Relaxed structures from a DFT study of an O vacancy near the interface of SiO2 on 4H-SiC(11-20)

They can include metastable forms and reference structures, such as a clean host or a free molecule. Learned potentials proposed many of the starting structures, and made any amorphous part.

A periodic cell (C80H4O56Si106, charge -1, net moment 1 μB), relaxed in r2SCAN:
246
Lattice="10.6618 0 0 0 10.0772 0 0.455 0.5969 26.1351" pbc="T T T"
C 8.102 2.12 0.518
Si 2.803 0.162 0.63
C 2.825 2.085 0.592
C 6.413 9.529 0.61
Si 8.118 0.215 0.713
Si 4.572 5.195 0.725
C 4.548 7.081 0.657
C 10.046 7.229 0.728
Si 6.338 7.633 0.662
Si 1.024 2.643 0.79
Si 6.327 2.728 0.772
C 0.933 4.538 0.782
C 6.337 4.6 0.815
Si 9.921 5.358 0.787
C 1.084 9.52 0.75
Si 1.172 7.675 0.887
Si 9.022 2.733 2.14
Si 5.446 0.143 2.16
Si 0.129 0.176 2.224
Si 3.697 2.672 2.194
C 3.684 4.556 2.24
C 7.268 7.111 2.213
Si 9.042 7.776 2.231
C 3.673 9.619 2.193
C 9.013 9.664 2.224
C 5.462 2.038 2.257
C 0.119 2.058 2.269
C 9.027 4.624 2.265
Si 1.91 5.168 2.294
Si 7.249 5.229 2.309
Si 3.722 7.721 2.254
C 1.978 7.038 2.369
Si 2.798 0.168 3.745
C 2.795 2.06 3.744
C 8.134 2.09 3.718
C 6.354 9.619 3.722
Si 8.123 0.197 3.765
Si 1.013 2.681 3.801
Si 6.352 2.684 3.785
C 1.015 4.563 3.819
C 6.35 4.574 3.809
Si 4.577 5.203 3.784
Si 9.909 5.216 3.806
C 4.606 7.1 3.775
C 9.909 7.116 3.776
Si 1.03 7.724 3.828
Si 6.373 7.738 3.757
C 1.025 9.611 3.759
Si 0.132 0.159 5.309
Si 5.468 0.169 5.287
C 0.128 2.055 5.329
C 5.464 2.061 5.315
Si 3.687 2.682 5.296
Si 9.016 2.692 5.295
C 3.689 4.572 5.316
C 9.017 4.579 5.329
Si 1.914 5.205 5.341
Si 7.24 5.21 5.335
C 1.918 7.097 5.346
C 7.247 7.106 5.305
Si 3.694 7.725 5.309
Si 9.022 7.737 5.315
C 3.687 9.613 5.292
C 9.013 9.624 5.298
Si 2.799 0.165 6.842
Si 8.124 0.168 6.837
C 2.796 2.059 6.836
C 8.125 2.062 6.838
C 4.579 7.098 6.839
Si 6.354 7.728 6.844
C 6.35 9.613 6.83
Si 1.018 2.683 6.866
Si 6.349 2.683 6.856
C 1.024 4.572 6.871
C 6.352 4.573 6.866
Si 4.578 5.205 6.854
Si 9.911 5.208 6.859
C 9.908 7.103 6.853
Si 1.022 7.728 6.863
C 1.02 9.613 6.852
C 5.458 2.055 8.395
C 10.787 2.061 8.407
Si 3.68 2.68 8.378
Si 9.013 2.685 8.385
C 3.689 4.568 8.391
C 9.022 4.572 8.389
Si 1.914 5.203 8.404
Si 7.246 5.205 8.395
C 1.913 7.099 8.398
C 7.245 7.098 8.379
Si 3.692 7.723 8.376
Si 9.019 7.726 8.387
C 3.683 9.608 8.38
C 9.012 9.615 8.384
Si 5.458 10.234 8.376
Si 10.792 10.246 8.395
C 2.785 2.049 9.909
C 8.118 2.058 9.927
Si 6.342 2.679 9.938
C 1.027 4.569 9.946
C 6.36 4.568 9.933
Si 4.584 5.196 9.925
Si 9.914 5.203 9.918
C 4.585 7.089 9.901
C 9.917 7.098 9.922
Si 1.028 7.724 9.932
Si 6.36 7.723 9.908
C 1.011 9.614 9.936
C 6.343 9.611 9.923
Si 2.789 10.232 9.916
Si 8.123 10.24 9.923
Si 1.012 2.682 9.951
Si 3.666 2.67 11.437
C 7.275 7.095 11.44
Si 3.697 7.706 11.426
C 5.441 2.057 11.485
C 10.77 2.07 11.514
Si 9.001 2.681 11.465
C 3.694 4.553 11.462
C 9.034 4.569 11.45
Si 1.928 5.202 11.481
Si 7.257 5.198 11.459
C 1.923 7.095 11.463
Si 9.046 7.729 11.462
C 3.674 9.594 11.464
C 9.004 9.612 11.463
Si 5.44 10.243 11.462
Si 10.778 10.247 11.478
C 2.731 2.025 12.922
C 4.646 7.026 12.898
Si 6.383 7.728 12.95
C 8.076 2.024 13.002
Si 6.325 2.673 13.04
C 6.372 4.556 13.017
Si 4.594 5.149 13.001
Si 9.95 5.224 12.961
C 9.949 7.104 13.011
Si 1.066 7.737 13.01
C 0.994 9.612 13.023
C 6.305 9.615 12.996
Si 2.763 10.223 12.997
Si 8.084 10.203 12.997
Si 1.011 2.713 13.065
C 1.08 4.61 13.058
Si 3.563 2.583 14.443
Si 8.961 2.721 14.438
C 9.027 4.597 14.44
Si 3.852 7.669 14.391
Si 7.283 5.284 14.486
C 7.255 7.143 14.502
C 2.071 7.195 14.53
Si 9.02 7.669 14.547
C 3.717 9.511 14.487
C 8.986 9.536 14.491
Si 10.694 10.203 14.531
C 5.35 2.025 14.57
C 10.711 2.026 14.598
C 3.725 4.488 14.594
Si 1.99 5.316 14.603
Si 5.444 10.208 14.58
H 8.494 9.919 15.393
H 2.868 2.076 15.642
O 4.747 7.241 15.732
O 6.189 9.448 15.844
O 3.06 9.458 15.821
O 5.465 2.68 15.891
O 6.443 4.987 15.864
O 0.975 5.053 15.852
Si 10 5.22 15.935
O 9.677 6.856 15.875
O 0.558 9.44 15.886
O 0.35 2.437 15.994
O 8.461 2.439 16
Si 4.989 4.274 15.987
Si 6.282 7.8 15.961
Si 1.786 8.384 15.958
Si 9.722 3.08 16.863
O 1.684 7.56 17.339
O 4.362 4.612 17.43
O 6.909 7.461 17.428
O 9.708 2.62 18.381
Si 1.748 7.753 18.934
Si 7.147 8.124 18.895
O 8.603 8.852 18.926
Si 4.562 4.257 18.982
O 5.851 9.077 19.136
O 3.325 7.999 19.221
O 4.023 2.779 19.266
O 0.64 8.876 19.312
O 6.13 4.308 19.355
O 3.652 10.407 19.618
O 1.415 6.44 19.837
Si 4.4 9.021 19.848
Si 9.337 2.253 19.899
O 3.757 5.279 19.915
Si 9.844 9.246 19.912
O 7.183 7.089 20.129
O 9.755 0.743 20.168
Si 3.294 1.74 20.235
O 7.773 2.461 20.207
O 1.708 2.034 20.259
Si 6.867 3.707 20.668
Si 2.485 5.692 20.813
O 10.163 3.215 20.892
O 7.741 4.883 21.325
Si 1.015 2.981 21.373
O 9.727 8.564 21.363
O 4.609 8.662 21.409
O 1.767 4.407 21.457
Si 7.191 6.375 21.58
O 3.727 1.778 21.787
O 5.785 3.28 21.763
O 3.042 6.625 22.017
O 5.685 6.387 22.18
Si 4.427 7.388 22.392
Si 4.991 2.22 22.672
O 8.17 7.036 22.676
O 1.066 2.274 22.835
Si 9.005 8.411 22.793
O 5.904 0.945 22.976
O 7.979 9.603 23.123
Si 7.19 0.686 23.925
O 8.079 2.045 23.918
O 4.414 7.912 23.911
O 10.146 8.315 23.941
O 4.514 2.902 24.038
O 10.054 3.764 24.047
Si 0.869 3.128 24.197
O 2.222 4.034 24.363
O 7.602 4.575 24.426
Si 8.65 3.314 24.752
Si 3.638 3.672 25.142
Si 3.962 8.358 25.389
Si 10.305 8.989 25.401
O 6.475 10.489 25.374
O 4.325 5.101 25.531
Si 7.769 5.798 25.512
O 7.445 7.42 25.457
O 0.971 9.961 25.517
O 3.871 9.996 25.482
O 9.146 10.121 25.517
O 0.759 2.453 25.661
H 6.014 2.898 25.736
O 9.381 5.65 25.679
O 2.472 7.747 25.699
H 1.917 5.53 26.049

A periodic cell (C80H4O56Si106, charge -1, net moment 1 μB), relaxed in r2SCAN:
246
Lattice="10.6618 0 0 0 10.0772 0 0.455 0.5969 26.1351" pbc="T T T"
C 8.089 2.133 0.528
Si 2.792 0.177 0.634
C 2.795 2.1 0.62
C 6.407 9.537 0.626
Si 8.11 0.23 0.719
Si 4.563 5.203 0.719
C 4.542 7.093 0.653
C 10.038 7.243 0.719
Si 6.335 7.639 0.653
Si 0.998 2.654 0.792
Si 6.316 2.742 0.772
C 0.922 4.551 0.792
C 6.328 4.613 0.82
Si 9.912 5.372 0.786
C 1.076 9.532 0.762
Si 1.162 7.687 0.885
Si 9.007 2.744 2.144
Si 0.117 0.186 2.231
Si 5.443 0.161 2.174
Si 3.686 2.684 2.199
C 3.678 4.568 2.241
C 7.264 7.122 2.213
Si 3.714 7.726 2.249
Si 9.04 7.787 2.225
C 3.67 9.63 2.2
C 9.006 9.672 2.231
C 0.102 2.069 2.275
C 5.451 2.051 2.26
C 9.02 4.636 2.268
Si 1.905 5.179 2.294
Si 7.242 5.239 2.31
C 1.975 7.049 2.366
C 2.789 2.07 3.748
C 8.126 2.098 3.724
C 6.354 9.626 3.73
Si 2.798 0.177 3.755
Si 8.124 0.204 3.765
Si 1.007 2.691 3.801
Si 6.345 2.692 3.787
C 1.014 4.572 3.819
C 6.346 4.582 3.812
Si 4.575 5.21 3.784
Si 9.908 5.223 3.807
C 4.609 7.109 3.77
C 9.913 7.126 3.774
Si 1.034 7.73 3.824
Si 6.377 7.742 3.764
C 1.025 9.62 3.765
Si 0.134 0.174 5.314
Si 5.465 0.172 5.293
C 0.127 2.064 5.324
C 5.463 2.065 5.317
Si 3.685 2.689 5.3
Si 9.016 2.699 5.298
C 3.689 4.579 5.316
C 9.02 4.586 5.328
Si 1.914 5.209 5.341
Si 7.244 5.213 5.338
C 1.924 7.105 5.342
C 7.255 7.11 5.304
Si 3.702 7.73 5.31
Si 9.026 7.74 5.316
C 3.69 9.618 5.293
C 9.015 9.631 5.301
Si 2.804 0.169 6.843
Si 8.133 0.174 6.85
C 2.8 2.063 6.834
C 8.13 2.068 6.839
C 4.591 7.102 6.837
C 9.919 7.108 6.848
Si 6.365 7.729 6.846
C 1.026 9.617 6.848
C 6.357 9.617 6.833
Si 1.021 2.688 6.86
Si 6.354 2.688 6.861
C 1.028 4.577 6.866
C 6.358 4.577 6.863
Si 4.584 5.207 6.857
Si 9.915 5.211 6.863
Si 1.034 7.729 6.871
C 5.469 2.06 8.394
C 10.796 2.062 8.386
Si 3.691 2.681 8.38
Si 9.021 2.687 8.395
C 3.699 4.571 8.387
C 9.029 4.575 8.387
Si 1.924 5.205 8.404
Si 7.254 5.205 8.399
C 1.928 7.101 8.393
C 7.259 7.1 8.375
Si 3.704 7.721 8.379
Si 9.034 7.728 8.394
C 3.694 9.609 8.376
C 9.022 9.617 8.384
Si 5.47 10.242 8.386
Si 10.8 10.246 8.397
C 2.802 2.05 9.899
C 8.13 2.059 9.932
Si 1.025 2.683 9.929
Si 6.358 2.679 9.948
C 1.041 4.571 9.931
C 6.371 4.568 9.931
Si 4.596 5.195 9.931
Si 9.926 5.201 9.926
C 4.603 7.089 9.895
C 9.932 7.098 9.92
Si 1.043 7.722 9.936
Si 6.378 7.72 9.919
C 1.025 9.612 9.931
C 6.358 9.609 9.92
Si 2.803 10.235 9.925
Si 8.136 10.242 9.936
C 10.79 2.069 11.45
Si 3.688 2.665 11.44
C 9.049 4.569 11.448
C 7.293 7.093 11.437
Si 3.716 7.7 11.431
C 5.466 2.054 11.488
Si 9.019 2.678 11.489
C 3.709 4.548 11.459
Si 1.941 5.197 11.478
Si 7.272 5.193 11.468
C 1.942 7.091 11.456
Si 9.065 7.728 11.473
C 3.694 9.59 11.456
C 9.02 9.615 11.467
Si 5.46 10.241 11.468
Si 10.798 10.249 11.487
C 2.753 2.016 12.904
C 4.663 7.017 12.894
C 8.119 2.04 13.044
Si 1.026 2.695 13.006
C 1.094 4.596 13.03
C 6.388 4.553 13.012
Si 4.61 5.138 13.012
Si 9.965 5.218 12.977
C 9.969 7.102 13.004
Si 1.082 7.728 13.018
Si 6.401 7.724 12.956
C 1.015 9.6 13.02
C 6.325 9.615 12.995
Si 2.772 10.214 12.997
Si 8.112 10.223 13.024
Si 6.362 2.669 13.062
C 10.722 1.984 14.389
Si 3.561 2.571 14.448
C 9.05 4.603 14.444
Si 3.857 7.649 14.392
Si 9.054 2.733 14.536
Si 7.318 5.272 14.482
C 7.282 7.136 14.49
C 2.08 7.166 14.53
C 3.729 9.49 14.483
C 9.015 9.536 14.5
C 5.356 2.014 14.575
C 3.737 4.473 14.599
Si 1.984 5.28 14.608
Si 9.055 7.668 14.562
Si 5.455 10.196 14.586
Si 10.725 10.234 14.552
H 8.526 9.918 15.406
H 2.841 2.062 15.632
O 4.763 7.217 15.718
O 0.965 4.972 15.825
O 6.459 4.969 15.84
O 3.077 9.426 15.815
O 6.199 9.426 15.839
O 5.463 2.655 15.897
O 9.72 6.858 15.864
Si 6.297 7.776 15.943
O 0.577 9.416 15.876
O 8.475 2.474 16.046
Si 5.013 4.255 15.997
Si 9.991 5.189 15.993
Si 1.791 8.358 15.962
O 10.955 2.363 17.067
Si 9.593 3.129 17.138
O 1.681 7.536 17.344
O 6.914 7.412 17.398
O 4.448 4.598 17.46
O 8.841 3.154 18.585
Si 1.742 7.759 18.937
Si 7.158 8.047 18.869
O 8.615 8.745 18.918
Si 4.568 4.231 19.016
O 5.882 9.014 19.139
O 3.313 8.046 19.201
O 3.821 2.853 19.298
O 0.636 8.88 19.317
O 6.111 4.101 19.463
O 3.781 10.448 19.581
O 9.681 0.869 19.699
Si 4.424 9.017 19.831
Si 9.832 9.363 19.803
Si 9.119 2.344 19.934
O 3.841 5.356 19.907
O 1.447 6.453 19.867
O 7.153 6.968 20.065
Si 3.242 1.705 20.234
O 1.643 1.849 20.319
O 7.685 2.307 20.703
Si 2.528 5.661 20.794
O 10.142 3.166 20.884
Si 6.793 3.64 20.857
Si 0.992 2.92 21.334
O 1.819 4.32 21.345
O 7.701 4.846 21.414
O 4.579 8.65 21.4
O 9.706 8.952 21.366
Si 7.225 6.371 21.559
O 3.69 1.736 21.788
O 5.64 3.393 21.945
O 3.082 6.55 22.047
O 5.76 6.462 22.25
Si 4.437 7.383 22.392
O 8.307 7.089 22.518
Si 4.897 2.205 22.72
Si 9.016 8.518 22.744
O 1.051 2.296 22.845
O 5.855 0.955 23.001
O 7.894 9.57 23.208
Si 7.134 0.7 23.944
O 8.046 2.044 23.946
O 4.39 7.934 23.908
O 10.152 8.386 23.907
O 4.393 2.784 24.125
O 10.024 3.776 24.053
Si 0.845 3.152 24.189
O 2.183 4.08 24.384
O 7.584 4.586 24.435
Si 8.626 3.318 24.75
Si 3.586 3.68 25.165
Si 3.95 8.372 25.381
Si 10.303 9.013 25.382
O 6.441 10.52 25.414
O 4.318 5.094 25.533
Si 7.761 5.807 25.514
O 7.439 7.427 25.452
O 0.971 9.982 25.531
O 3.857 10.009 25.494
O 9.146 10.14 25.533
O 0.741 2.472 25.661
H 6 2.918 25.737
O 9.371 5.662 25.684
O 2.463 7.758 25.703
H 1.901 5.54 26.055

A periodic cell (C80H4O56Si106, net moment 2 μB), relaxed in r2SCAN:
246
Lattice="10.6618 0 0 0 10.0772 0 0.455 0.5969 26.1351" pbc="T T T"
C 8.085 2.132 0.529
Si 2.79 0.178 0.635
C 2.788 2.1 0.626
C 6.404 9.537 0.627
Si 8.107 0.23 0.718
Si 4.561 5.202 0.719
C 4.54 7.092 0.653
C 10.036 7.243 0.718
Si 6.333 7.639 0.652
Si 0.993 2.653 0.795
Si 6.313 2.742 0.773
C 0.919 4.55 0.792
C 6.325 4.613 0.822
Si 9.91 5.372 0.786
C 1.074 9.532 0.763
Si 1.16 7.686 0.884
Si 9.005 2.744 2.144
Si 0.115 0.185 2.23
Si 5.441 0.161 2.174
Si 3.683 2.684 2.201
C 3.677 4.567 2.243
C 7.263 7.122 2.213
Si 3.712 7.726 2.248
Si 9.039 7.786 2.223
C 3.669 9.629 2.201
C 9.005 9.672 2.231
C 5.449 2.05 2.262
C 0.099 2.068 2.278
C 9.018 4.636 2.27
Si 1.904 5.179 2.293
Si 7.241 5.239 2.31
C 1.974 7.048 2.367
C 8.125 2.097 3.726
C 6.354 9.624 3.731
Si 2.798 0.176 3.754
Si 8.124 0.203 3.763
C 2.788 2.068 3.751
Si 1.007 2.69 3.8
Si 6.345 2.691 3.786
C 1.014 4.571 3.821
C 6.346 4.581 3.815
Si 4.575 5.209 3.782
Si 9.908 5.223 3.806
C 4.609 7.108 3.771
C 9.913 7.125 3.775
Si 1.034 7.729 3.821
Si 6.377 7.741 3.762
C 1.025 9.618 3.765
Si 0.135 0.172 5.311
Si 5.466 0.171 5.29
C 0.128 2.062 5.326
C 5.465 2.064 5.319
Si 3.686 2.687 5.298
Si 9.017 2.697 5.296
C 3.69 4.578 5.318
C 9.021 4.585 5.332
Si 1.916 5.208 5.338
Si 7.245 5.212 5.336
C 1.925 7.103 5.343
C 7.256 7.108 5.305
Si 3.703 7.728 5.307
Si 9.027 7.738 5.313
C 3.691 9.616 5.294
C 9.016 9.629 5.301
Si 2.806 0.166 6.839
Si 8.135 0.172 6.845
C 2.802 2.061 6.836
C 8.132 2.066 6.842
C 4.593 7.099 6.838
C 9.921 7.106 6.85
Si 6.367 7.727 6.842
C 1.028 9.614 6.848
C 6.359 9.615 6.834
Si 1.025 2.686 6.856
Si 6.357 2.686 6.858
C 1.03 4.574 6.87
C 6.361 4.575 6.867
Si 4.587 5.205 6.854
Si 9.918 5.209 6.862
Si 1.037 7.727 6.867
C 5.473 2.058 8.397
C 10.8 2.058 8.388
Si 3.696 2.679 8.375
Si 9.025 2.683 8.39
C 3.703 4.568 8.39
C 9.033 4.572 8.396
Si 1.929 5.203 8.4
Si 7.258 5.203 8.397
C 1.932 7.097 8.394
C 7.262 7.098 8.377
Si 3.707 7.719 8.374
Si 9.036 7.725 8.388
C 3.698 9.607 8.376
C 9.026 9.614 8.384
Si 5.474 10.24 8.381
Si 10.803 10.242 8.39
C 2.809 2.047 9.901
C 8.135 2.056 9.935
Si 1.033 2.68 9.92
Si 6.363 2.676 9.943
C 1.047 4.567 9.937
C 6.377 4.565 9.936
Si 4.601 5.193 9.927
Si 9.934 5.199 9.926
C 4.607 7.086 9.896
C 9.937 7.094 9.921
Si 1.048 7.719 9.93
Si 6.381 7.718 9.912
C 1.03 9.608 9.929
C 6.363 9.607 9.92
Si 2.809 10.231 9.918
Si 8.139 10.238 9.927
C 10.795 2.063 11.449
Si 3.697 2.662 11.434
C 7.297 7.09 11.439
Si 3.723 7.697 11.426
C 5.475 2.051 11.49
Si 9.025 2.672 11.479
C 3.718 4.545 11.464
C 9.053 4.563 11.466
Si 1.952 5.195 11.472
Si 7.275 5.192 11.466
C 1.948 7.086 11.457
Si 9.067 7.723 11.462
C 3.7 9.586 11.455
C 9.026 9.61 11.465
Si 5.466 10.237 11.461
Si 10.804 10.242 11.473
C 2.763 2.012 12.905
C 4.669 7.015 12.896
C 8.125 2.037 13.045
Si 1.044 2.692 12.983
C 1.104 4.594 13.042
C 6.4 4.551 13.021
Si 4.618 5.137 13.011
Si 9.982 5.215 12.973
C 9.973 7.094 13.006
Si 1.094 7.72 13.012
Si 6.404 7.722 12.95
C 1.024 9.59 13.01
C 6.33 9.613 12.994
Si 2.784 10.208 12.99
Si 8.113 10.216 13.009
Si 6.362 2.666 13.059
C 10.728 1.967 14.36
Si 3.571 2.569 14.446
Si 3.867 7.65 14.392
Si 9.063 2.709 14.516
C 9.052 4.581 14.482
Si 7.303 5.277 14.493
C 7.286 7.135 14.495
C 2.086 7.167 14.536
Si 9.046 7.682 14.535
C 3.735 9.491 14.484
C 9.021 9.539 14.489
Si 10.74 10.205 14.523
C 5.364 2.012 14.577
C 3.751 4.47 14.605
Si 2.016 5.285 14.603
Si 5.462 10.194 14.583
H 8.531 9.911 15.397
H 2.849 2.063 15.632
O 4.771 7.219 15.72
O 0.983 4.979 15.835
O 9.745 6.877 15.845
O 3.085 9.432 15.817
O 6.211 9.431 15.838
O 5.482 2.652 15.898
O 6.472 4.96 15.86
Si 10.049 5.254 15.912
O 0.59 9.438 15.875
O 8.484 2.397 16.041
Si 5.019 4.247 16.012
Si 6.301 7.783 15.951
Si 1.802 8.367 15.969
O 0.335 2.658 17.114
Si 9.492 2.988 17.19
O 1.662 7.546 17.347
O 6.929 7.412 17.396
O 4.452 4.592 17.468
O 8.73 3.11 18.589
Si 1.734 7.777 18.945
Si 7.152 8.043 18.877
O 8.611 8.744 18.922
Si 4.553 4.232 19.032
O 5.876 9.009 19.134
O 3.303 8.068 19.188
O 3.783 2.867 19.303
O 0.625 8.902 19.31
O 6.093 4.081 19.483
O 9.653 0.884 19.649
O 3.79 10.465 19.58
Si 4.419 9.027 19.833
Si 9.821 9.373 19.809
O 3.831 5.375 19.899
O 1.438 6.472 19.871
Si 9.077 2.336 19.976
O 7.151 6.951 20.054
Si 3.229 1.707 20.245
O 1.625 1.843 20.318
O 7.658 2.304 20.749
O 10.132 3.181 20.848
Si 2.52 5.673 20.797
Si 6.761 3.644 20.895
Si 0.981 2.927 21.328
O 1.805 4.327 21.326
O 7.689 4.845 21.422
O 4.569 8.654 21.397
O 9.698 9.003 21.374
Si 7.224 6.376 21.561
O 3.671 1.738 21.797
O 5.604 3.405 21.972
O 3.078 6.554 22.048
O 5.759 6.475 22.246
Si 4.433 7.39 22.397
O 8.321 7.101 22.491
Si 4.876 2.199 22.74
Si 9.012 8.533 22.75
O 1.028 2.308 22.835
O 5.847 0.957 22.999
O 7.878 9.569 23.212
Si 7.124 0.703 23.95
O 8.037 2.046 23.944
O 4.388 7.939 23.909
O 10.15 8.393 23.904
O 4.375 2.763 24.146
O 10.015 3.779 24.05
Si 0.836 3.157 24.19
O 2.178 4.079 24.378
O 7.577 4.589 24.435
Si 8.619 3.32 24.752
Si 3.576 3.681 25.174
Si 3.947 8.374 25.384
Si 10.301 9.016 25.384
O 6.434 10.524 25.417
O 4.314 5.093 25.533
Si 7.757 5.807 25.517
O 7.437 7.427 25.451
O 0.968 9.985 25.532
O 3.854 10.011 25.494
O 9.142 10.141 25.531
O 0.736 2.475 25.66
H 5.997 2.918 25.738
O 9.368 5.66 25.686
O 2.461 7.758 25.703
H 1.899 5.54 26.055

A periodic cell (C80H4O56Si106, charge -2), relaxed in r2SCAN:
246
Lattice="10.6618 0 0 0 10.0772 0 0.455 0.5969 26.1351" pbc="T T T"
C 8.097 2.128 0.528
Si 2.803 0.17 0.622
C 2.808 2.092 0.6
C 6.418 9.532 0.621
Si 8.119 0.225 0.714
Si 4.568 5.199 0.717
C 4.549 7.088 0.652
C 10.049 7.237 0.718
Si 6.341 7.636 0.654
Si 1.006 2.639 0.759
Si 6.326 2.736 0.77
C 0.927 4.54 0.775
C 6.332 4.609 0.817
Si 9.918 5.367 0.779
C 1.086 9.524 0.753
Si 1.172 7.68 0.878
Si 9.017 2.736 2.136
Si 0.126 0.177 2.221
Si 5.453 0.155 2.167
Si 3.693 2.675 2.187
C 3.684 4.559 2.238
C 7.273 7.115 2.212
Si 3.721 7.718 2.244
Si 9.05 7.779 2.22
C 3.678 9.623 2.194
C 9.015 9.665 2.228
C 5.459 2.044 2.257
C 0.114 2.061 2.255
C 9.028 4.628 2.264
Si 1.911 5.168 2.282
Si 7.25 5.231 2.305
C 1.983 7.039 2.361
Si 2.808 0.168 3.749
C 2.797 2.06 3.739
C 8.136 2.089 3.72
C 6.364 9.617 3.726
Si 8.134 0.195 3.762
Si 1.015 2.68 3.787
Si 6.354 2.682 3.784
C 1.022 4.562 3.81
C 6.354 4.573 3.809
Si 4.583 5.2 3.78
Si 9.915 5.214 3.802
C 4.618 7.1 3.766
C 9.921 7.116 3.771
Si 1.043 7.72 3.818
Si 6.387 7.733 3.761
C 1.034 9.61 3.757
Si 0.144 0.163 5.308
Si 5.475 0.162 5.29
C 0.137 2.054 5.311
C 5.473 2.055 5.314
Si 3.693 2.677 5.294
Si 9.025 2.688 5.295
C 3.697 4.569 5.312
C 9.028 4.576 5.325
Si 1.923 5.198 5.335
Si 7.252 5.202 5.335
C 1.933 7.094 5.337
C 7.264 7.1 5.302
Si 3.711 7.719 5.307
Si 9.035 7.729 5.315
C 3.699 9.608 5.288
C 9.024 9.621 5.298
Si 2.814 0.156 6.841
Si 8.143 0.163 6.85
C 2.809 2.051 6.828
C 8.139 2.057 6.837
C 4.6 7.09 6.834
C 9.928 7.097 6.846
Si 6.375 7.717 6.846
C 1.035 9.605 6.842
C 6.366 9.605 6.829
Si 1.03 2.675 6.852
Si 6.363 2.675 6.861
C 1.037 4.565 6.86
C 6.368 4.566 6.861
Si 4.593 5.194 6.856
Si 9.924 5.199 6.862
Si 1.044 7.717 6.869
C 5.479 2.047 8.392
C 10.806 2.049 8.373
Si 3.701 2.668 8.38
Si 9.031 2.673 8.397
C 3.708 4.558 8.384
C 9.039 4.563 8.386
Si 1.933 5.192 8.404
Si 7.264 5.191 8.401
C 1.938 7.088 8.39
C 7.268 7.088 8.374
Si 3.713 7.708 8.38
Si 9.044 7.715 8.395
C 3.704 9.596 8.372
C 9.032 9.605 8.382
Si 0.149 10.234 8.395
Si 5.481 10.23 8.387
C 2.812 2.036 9.894
C 8.141 2.047 9.934
Si 1.032 2.667 9.925
C 1.051 4.557 9.927
C 6.38 4.554 9.929
Si 4.604 5.179 9.933
Si 9.937 5.186 9.929
C 4.612 7.074 9.894
C 9.941 7.085 9.918
Si 1.054 7.709 9.939
Si 6.388 7.707 9.922
C 1.035 9.597 9.925
C 6.369 9.596 9.918
Si 2.812 10.22 9.926
Si 8.148 10.231 9.94
Si 6.368 2.664 9.952
C 10.806 2.056 11.432
Si 3.694 2.646 11.445
C 9.059 4.554 11.448
C 7.302 7.079 11.438
Si 3.726 7.684 11.435
C 5.477 2.04 11.488
Si 9.036 2.658 11.503
C 3.718 4.531 11.457
Si 1.948 5.175 11.484
Si 7.284 5.178 11.471
C 1.953 7.072 11.455
Si 9.075 7.719 11.476
C 3.707 9.573 11.453
C 9.031 9.603 11.468
Si 5.471 10.227 11.47
Si 10.811 10.243 11.489
C 2.758 1.995 12.903
C 4.672 7.001 12.898
Si 1.004 2.646 13.042
C 6.399 4.537 13.012
C 1.1 4.573 13.031
Si 4.619 5.119 13.014
Si 9.981 5.203 12.975
C 9.979 7.089 13.001
Si 1.093 7.715 13.021
Si 6.412 7.709 12.962
C 1.031 9.579 13.01
C 6.336 9.6 12.995
Si 2.78 10.196 12.997
Si 8.129 10.219 13.035
C 8.134 2.034 13.065
Si 6.383 2.651 13.067
C 10.784 1.983 14.444
Si 3.57 2.548 14.443
C 9.071 4.587 14.442
Si 3.861 7.626 14.401
Si 7.335 5.253 14.481
C 2.082 7.137 14.542
C 7.298 7.119 14.494
C 3.736 9.468 14.485
C 9.034 9.525 14.502
Si 10.742 10.274 14.533
C 5.368 1.996 14.574
Si 9.149 2.704 14.563
C 3.747 4.45 14.597
Si 1.989 5.246 14.612
Si 9.07 7.664 14.559
Si 5.463 10.177 14.586
H 8.546 9.901 15.411
H 2.895 2.032 15.646
O 4.778 7.196 15.719
O 6.474 4.946 15.838
O 3.087 9.401 15.819
O 6.209 9.408 15.837
O 5.484 2.637 15.894
O 0.979 4.913 15.851
O 9.748 6.842 15.857
O 0.584 9.412 15.854
Si 5.025 4.234 16
Si 10.012 5.182 15.959
Si 6.311 7.758 15.952
Si 1.784 8.349 15.966
O 8.516 2.511 16.08
Si 9.265 3.365 17.305
O 4.433 4.595 17.442
O 6.928 7.396 17.406
O 1.665 7.541 17.357
O 10.266 2.416 18.159
O 8.341 3.626 18.608
Si 1.674 7.833 18.948
Si 7.151 8.071 18.872
O 8.575 8.826 18.886
Si 4.516 4.31 19.025
O 5.832 8.988 19.096
O 3.228 8.168 19.228
O 3.769 2.935 19.323
O 0.571 8.96 19.265
O 6.019 4.252 19.532
O 3.869 0.464 19.637
Si 9.225 2.472 19.594
O 3.732 5.471 19.814
Si 4.408 9.062 19.84
Si 9.776 9.415 19.831
O 1.366 6.547 19.904
O 9.602 0.887 19.953
O 7.186 7.042 20.108
Si 3.248 1.771 20.275
O 1.649 1.858 20.328
O 7.775 2.342 20.535
O 10.155 3.329 20.678
Si 6.888 3.641 20.763
Si 2.465 5.722 20.778
Si 0.928 2.981 21.244
O 1.817 4.354 21.325
O 9.694 8.781 21.334
O 7.741 4.867 21.394
O 4.587 8.656 21.399
Si 7.218 6.36 21.566
O 3.69 1.826 21.831
O 5.78 3.342 21.918
O 3.053 6.58 22.041
O 5.725 6.428 22.216
Si 4.43 7.378 22.372
O 8.235 7.068 22.614
Si 4.965 2.233 22.701
Si 9.008 8.476 22.739
O 0.955 2.353 22.769
O 5.846 0.927 23.012
O 7.932 9.581 23.196
Si 7.145 0.69 23.927
O 4.402 7.918 23.901
O 10.153 8.363 23.906
O 8.048 2.04 23.954
O 4.484 2.838 24.116
Si 0.838 3.159 24.145
O 10.022 3.811 24.081
O 2.203 4.051 24.35
O 7.575 4.582 24.441
Si 8.624 3.319 24.742
Si 3.608 3.678 25.138
Si 3.962 8.362 25.369
Si 10.311 9.001 25.372
O 6.457 10.504 25.407
O 4.308 5.102 25.538
Si 7.758 5.81 25.505
O 7.437 7.429 25.454
O 0.985 9.965 25.521
O 3.867 9.999 25.486
O 9.164 10.134 25.537
O 0.758 2.462 25.621
H 6.01 2.904 25.741
O 9.366 5.677 25.686
O 2.475 7.748 25.7
H 1.905 5.533 26.039
